Relaxed structures: Fm-3m CsF(100) on Fd-3m Ge(100)

5 cells of CsF(100) on 5 of Ge(100), with [03-1] along [01-3]; the film is strained by −4.9% and −4.9% in the plane and +2.4% along its normal. The learned potential PET-MAD placed the film on the substrate, for up to three pairs of terminations. DFT then relaxed up to 6 Å on each side of the interface, with the rest of the substrate held and the rest of the film rigid, and the same atoms of each slab alone.

The interface (35 Cs, 35 F, 80 Ge and 10 H atoms), relaxed in r2SCAN+rVV10:
160
Lattice="4.0008 8.0016 0 -8.0016 4.0008 0 0 0 57.6" pbc="T T F"
H -2.807 2.016 6.809
H -1.188 2.007 6.814
H -6.807 6.016 6.809
H -5.189 6.008 6.814
H -2.807 6.016 6.809
H -1.188 6.008 6.814
H 1.194 6.016 6.809
H 2.812 6.008 6.814
H -2.807 10.017 6.809
H -1.188 10.009 6.814
Ge -3.996 2.009 7.754
Ge 0.005 2.009 7.754
Ge -3.996 6.01 7.754
Ge 0.005 6.01 7.754
Ge -3.996 10.011 7.754
Ge 0.003 0.008 9.131
Ge -3.997 4.009 9.131
Ge 0.003 4.009 9.131
Ge -3.997 8.01 9.131
Ge 0.003 8.01 9.131
Ge -5.998 4.005 10.54
Ge -1.997 4.005 10.54
Ge 2.004 4.005 10.54
Ge -1.997 8.006 10.54
Ge 2.004 8.006 10.54
Ge -1.999 2.005 11.961
Ge -6 6.005 11.961
Ge -1.999 6.005 11.961
Ge 2.001 6.005 11.961
Ge -2 10.006 11.961
Ge -4.001 2 13.378
Ge 0 2 13.378
Ge -4.001 6.001 13.378
Ge 0 6.001 13.378
Ge -4.001 10.002 13.378
Ge 0 0 14.792
Ge -4.001 4.001 14.792
Ge 0 4.001 14.792
Ge -4.001 8.002 14.792
Ge 0 8.002 14.792
Ge -6.001 4.001 16.207
Ge -2 4.001 16.207
Ge 2 4.001 16.207
Ge -2 8.002 16.207
Ge 2 8.002 16.207
Ge -2 2 17.621
Ge -6.001 6.001 17.621
Ge -2 6.001 17.621
Ge 2 6.001 17.621
Ge -2 10.002 17.621
Ge -4.001 2 19.036
Ge 0 2 19.036
Ge -4.001 6.001 19.036
Ge 0 6.001 19.036
Ge -4.001 10.002 19.036
Ge 0 0 20.45
Ge -4.001 4.001 20.45
Ge 0 4.001 20.45
Ge -4.001 8.002 20.45
Ge 0 8.002 20.45
Ge -6.001 4.001 21.865
Ge -2 4.001 21.865
Ge 2 4.001 21.865
Ge -2 8.002 21.865
Ge 2 8.002 21.865
Ge -2 2 23.279
Ge -6.001 6.001 23.279
Ge -2 6.001 23.279
Ge 2 6.001 23.279
Ge -2 10.002 23.279
Ge -0.008 2.075 24.683
Ge -4.014 5.924 24.681
Ge 0.002 6.012 24.739
Ge 0.006 9.938 24.688
Ge -3.991 10.067 24.679
Ge -4.012 7.995 25.985
Ge 0.027 0.098 26.09
Ge -4.054 3.899 26.117
Ge -0.021 4.037 26.194
Ge -0.007 7.988 26.209
Ge -2.052 3.878 27.612
Ge -6.024 3.999 27.582
Ge -5.95 7.852 27.553
Ge -2.086 8.12 27.563
Ge 2.035 8.114 27.608
Ge -5.009 9.976 28.307
Ge -3.012 6 28.356
Ge -1.212 2.013 29.102
Ge -5.439 5.939 29.078
Ge -2.631 10.049 29.056
F -2.453 1.95 30.532
Cs 1.469 7.126 31.884
Cs -1.797 4.79 31.951
Cs -4.15 7.986 32.086
Cs 0.697 1.574 32.337
Cs -0.946 10.352 32.314
F 0.99 4.406 32.435
F -1.315 7.512 32.421
F -4.546 5.16 32.64
F -3.756 10.795 32.597
F 1.455 7.313 34.868
F -1.772 4.669 34.958
Cs 1.062 4.49 35.302
Cs -1.37 7.494 35.295
F 0.623 1.657 35.387
Cs -4.554 5.187 35.446
F -4.155 7.991 35.415
F -0.949 10.327 35.389
Cs -3.772 10.794 35.415
Cs -2.164 1.982 35.517
Cs 0.645 1.583 38.447
F -2.156 1.984 38.447
F 1.045 4.384 38.447
Cs -1.756 4.784 38.447
F -4.556 5.184 38.447
Cs 1.445 7.185 38.447
F -1.355 7.585 38.447
Cs -4.156 7.985 38.447
Cs -0.955 10.385 38.447
F -3.756 10.785 38.447
F 0.645 1.583 41.495
Cs -2.156 1.984 41.495
Cs 1.045 4.384 41.495
F -1.756 4.784 41.495
Cs -4.556 5.184 41.495
F 1.445 7.185 41.495
Cs -1.355 7.585 41.495
F -4.156 7.985 41.495
F -0.955 10.385 41.495
Cs -3.756 10.785 41.495
Cs 0.645 1.583 44.543
F -2.156 1.984 44.543
F 1.045 4.384 44.543
Cs -1.756 4.784 44.543
F -4.556 5.184 44.543
Cs 1.445 7.185 44.543
F -1.355 7.585 44.543
Cs -4.156 7.985 44.543
Cs -0.955 10.385 44.543
F -3.756 10.785 44.543
Cs -2.151 1.99 47.603
Cs 1.049 4.39 47.603
Cs -4.552 5.19 47.603
Cs -1.351 7.591 47.603
Cs -3.752 10.791 47.603
F 0.649 1.594 47.738
F -1.751 4.795 47.738
F 1.45 7.195 47.738
F -4.152 7.995 47.738
F -0.951 10.396 47.738
F -2.157 1.987 50.554
F 1.043 4.387 50.554
F -4.558 5.187 50.554
F -1.357 7.588 50.554
F -3.758 10.788 50.554
Cs 0.645 1.586 50.742
Cs -1.755 4.786 50.742
Cs 1.446 7.187 50.742
Cs -4.155 7.987 50.742
Cs -0.955 10.387 50.742

The strained slab of Fm-3m CsF(100) alone (35 Cs and 35 F atoms), relaxed in r2SCAN+rVV10:
70
Lattice="4.0008 8.0016 0 -8.0016 4.0008 0 0 0 32" pbc="T T F"
Cs 0.65 1.583 6.744
Cs -1.748 4.781 6.736
Cs 1.451 7.182 6.749
Cs -4.153 7.988 6.765
Cs -0.953 10.384 6.764
F -2.152 1.982 6.946
F -4.55 5.185 6.945
F -1.352 7.58 6.948
F 1.048 4.381 6.962
F -3.753 10.788 6.959
F 0.639 1.583 9.765
F -1.763 4.783 9.756
F 1.438 7.185 9.762
F -4.165 7.984 9.781
F -0.967 10.383 9.782
Cs -2.159 1.981 9.904
Cs 1.036 4.383 9.917
Cs -4.558 5.18 9.897
Cs -1.356 7.581 9.899
Cs -3.763 10.784 9.911
Cs 0.648 1.581 12.969
F -2.153 1.981 12.969
F 1.048 4.382 12.969
Cs -1.753 4.782 12.969
F -4.553 5.182 12.969
Cs 1.448 7.182 12.969
F -1.353 7.582 12.969
Cs -4.153 7.982 12.969
Cs -0.953 10.383 12.969
F -3.753 10.783 12.969
F 0.648 1.581 16.017
Cs -2.153 1.981 16.017
Cs 1.048 4.382 16.017
F -1.753 4.782 16.017
Cs -4.553 5.182 16.017
F 1.448 7.182 16.017
Cs -1.353 7.582 16.017
F -4.153 7.982 16.017
F -0.953 10.383 16.017
Cs -3.753 10.783 16.017
Cs 0.648 1.581 19.065
F -2.153 1.981 19.065
F 1.048 4.382 19.065
Cs -1.753 4.782 19.065
F -4.553 5.182 19.065
Cs 1.448 7.182 19.065
F -1.353 7.582 19.065
Cs -4.153 7.982 19.065
Cs -0.953 10.383 19.065
F -3.753 10.783 19.065
Cs -2.149 1.987 22.125
Cs 1.052 4.388 22.125
Cs -4.549 5.188 22.125
Cs -1.349 7.588 22.125
Cs -3.749 10.789 22.125
F 0.652 1.591 22.26
F -1.748 4.792 22.26
F 1.452 7.193 22.26
F -4.149 7.993 22.26
F -0.948 10.393 22.26
F -2.155 1.984 25.076
F 1.046 4.385 25.076
F -4.555 5.185 25.076
F -1.355 7.585 25.076
F -3.755 10.786 25.076
Cs 0.648 1.583 25.264
Cs -1.752 4.784 25.264
Cs 1.448 7.184 25.264
Cs -4.153 7.985 25.264
Cs -0.952 10.385 25.264
